Relaxed structures from a DFT study of one Ag atom on free-standing graphene with a divacancy

They can include metastable forms and reference structures, such as a clean host or a free molecule. Learned potentials proposed many of the starting structures, and made any amorphous part.

A slab (AgC70), relaxed in r2SCAN+rVV10:
71
Lattice="14.7285 0 0 -7.3642 12.7552 0 0 0 14" pbc="T T F"
C 1.704 1.518 6.086
C 4.238 1.714 6.146
C 0.459 2.234 6.08
C 2.959 2.335 6.096
C 5.463 2.463 6.149
C 0.539 3.73 6.085
C 3.001 3.796 6.078
C 5.474 3.89 6.122
C -0.638 4.529 6.129
C 1.784 4.498 6.072
C 4.242 4.572 6.09
C 6.703 4.633 6.139
C -0.601 5.964 6.133
C 1.835 5.961 6.08
C 4.289 6.027 6.079
C 6.732 6.069 6.122
C 0.628 6.687 6.108
C 3.072 6.729 6.073
C 5.525 6.795 6.09
C 7.962 6.792 6.148
C 0.658 8.123 6.125
C 3.119 8.185 6.08
C 7.998 8.227 6.146
C 5.577 8.257 6.078
C 1.887 8.867 6.108
C 4.36 8.961 6.073
C 6.821 9.024 6.096
C 1.898 10.293 6.134
C 4.403 10.423 6.086
C 6.901 10.52 6.086
C 3.123 11.042 6.13
C 5.658 11.24 6.08
C 1.767 0.034 6.174
C 4.29 0.304 6.199
C 6.743 0.349 6.19
C 9.19 0.385 6.192
C 11.634 0.45 6.201
C -0.859 1.544 6.158
C 6.7 1.772 6.177
C 9.136 1.802 6.203
C 11.537 1.842 6.215
C 7.915 2.502 6.186
C 10.341 2.533 6.212
C 12.791 2.454 6.2
C -1.885 3.868 6.179
C 7.924 3.928 6.173
C 10.371 3.941 6.202
C 9.154 4.649 6.186
C 11.625 4.603 6.191
C -3.072 6.016 6.183
C 9.179 6.066 6.177
C -1.818 6.69 6.168
C 10.433 6.74 6.189
C -1.793 8.107 6.185
C -4.264 8.153 6.206
C -3.01 8.815 6.215
C -0.563 8.828 6.167
C 9.246 8.888 6.199
C -2.98 10.223 6.231
C -5.43 10.301 6.223
C -0.554 10.254 6.185
C -4.176 10.914 6.24
C -1.775 10.954 6.215
C 0.661 10.984 6.169
C 8.218 11.207 6.174
C -4.272 12.306 6.223
C -1.829 12.371 6.206
C 0.618 12.407 6.184
C 3.072 12.453 6.179
C 5.597 12.727 6.158
Ag -7.349 12.746 7.928

A slab (AgC70, net moment 1 μB), relaxed in r2SCAN+rVV10:
71
Lattice="14.7285 0 0 -7.3642 12.7552 0 0 0 14" pbc="T T F"
C 5.545 3.896 6.639
C 4.317 4.617 6.594
C 1.837 6.048 6.603
C 4.297 6.022 6.551
C 3.064 6.733 6.552
C 5.524 6.707 6.599
C 3.045 8.139 6.594
C 1.816 8.859 6.641
C 5.551 2.486 6.72
C 3.094 3.939 6.683
C 8.004 3.882 6.74
C 6.775 4.591 6.657
C 1.862 4.651 6.69
C 6.762 6.004 6.652
C 7.987 6.703 6.748
C 0.599 6.752 6.656
C 5.5 8.105 6.686
C 0.586 8.164 6.66
C 4.267 8.816 6.68
C -0.643 8.874 6.743
C 1.81 10.27 6.721
C 6.752 0.357 6.794
C 4.323 1.795 6.819
C 6.774 1.771 6.756
C 3.119 2.54 6.837
C 8.009 2.466 6.775
C -0.609 4.643 6.848
C 9.232 4.585 6.798
C -3.069 6.028 6.841
C 9.217 6.002 6.793
C -0.625 6.052 6.752
C 10.43 6.728 6.84
C -1.855 6.753 6.796
C 7.971 8.112 6.843
C -1.87 8.171 6.8
C 6.724 8.782 6.847
C 4.242 10.216 6.834
C -0.648 10.289 6.777
C 0.588 10.985 6.758
C 3.039 10.961 6.818
C 0.61 12.398 6.795
C 9.21 0.339 6.853
C 4.298 0.381 6.921
C 9.234 1.754 6.861
C 10.48 2.452 6.94
C 10.461 3.88 6.884
C 0.638 3.974 6.852
C 11.675 4.609 6.891
C -4.314 8.147 6.889
C 9.182 8.841 6.948
C -3.1 8.875 6.884
C -3.119 10.304 6.94
C -1.873 11.002 6.862
C -1.849 12.417 6.853
C 3.064 12.375 6.92
C -1.821 3.914 6.951
C 11.673 0.295 7.1
C 11.706 1.744 7.083
C 1.918 1.877 7.072
C 12.944 2.497 7.116
C 0.665 2.6 7.078
C 6.697 10.156 7.072
C -5.583 10.259 7.113
C 5.444 10.879 7.067
C -4.344 11.012 7.082
C -4.312 12.46 7.102
C 1.909 0.495 7.256
C -0.528 1.901 7.262
C 7.889 10.855 7.257
C 5.453 12.261 7.252
Ag -0.001 0 7.449

A slab (C70), relaxed in r2SCAN+rVV10:
70
Lattice="14.7285 0 0 -7.3642 12.7552 0 0 0 14" pbc="T T F"
C 1.771 0.022 6.993
C 4.291 0.302 7.002
C 6.745 0.348 7.01
C 9.188 0.386 7.009
C 11.63 0.451 7
C -0.868 1.546 6.994
C 1.69 1.477 6.99
C 4.233 1.71 6.997
C 6.7 1.772 7.008
C 9.134 1.8 7.012
C 11.533 1.845 7.005
C 0.432 2.204 6.991
C 2.953 2.322 6.991
C 5.462 2.463 7.001
C 7.913 2.502 7.011
C 10.34 2.533 7.012
C 12.788 2.457 7.001
C 0.532 3.72 6.992
C 2.998 3.785 6.987
C -1.886 3.869 7.005
C 5.473 3.887 6.996
C 7.923 3.928 7.009
C 10.372 3.943 7.014
C -0.638 4.523 6.999
C 1.777 4.49 6.988
C 4.237 4.568 6.989
C 6.703 4.633 7.001
C 11.624 4.604 7.012
C 9.154 4.65 7.013
C -3.073 6.016 7.013
C -0.6 5.963 7.003
C 1.835 5.954 6.99
C 4.288 6.027 6.986
C 6.734 6.071 6.997
C 9.179 6.066 7.01
C -1.818 6.689 7.011
C 0.627 6.685 6.998
C 3.073 6.728 6.987
C 10.434 6.739 7.013
C 5.526 6.801 6.989
C 7.961 6.792 7.002
C -1.792 8.105 7.013
C 0.659 8.123 7.002
C -4.262 8.151 7.011
C 3.125 8.188 6.989
C 7.999 8.233 6.999
C 5.584 8.265 6.987
C -3.01 8.812 7.014
C -0.562 8.827 7.01
C 1.888 8.869 6.997
C 9.248 8.887 7.004
C 4.364 8.97 6.987
C 6.829 9.036 6.991
C -2.979 10.223 7.012
C -5.427 10.299 7.001
C -0.552 10.254 7.011
C 1.899 10.292 7.001
C 4.408 10.434 6.99
C 6.93 10.552 6.99
C -4.171 10.911 7.005
C -1.773 10.955 7.012
C 0.662 10.984 7.008
C 3.128 11.045 6.997
C 8.23 11.209 6.994
C 5.671 11.279 6.99
C -4.269 12.305 7
C -1.827 12.37 7.009
C 0.617 12.407 7.01
C 3.07 12.454 7.002
C 5.59 12.733 6.993
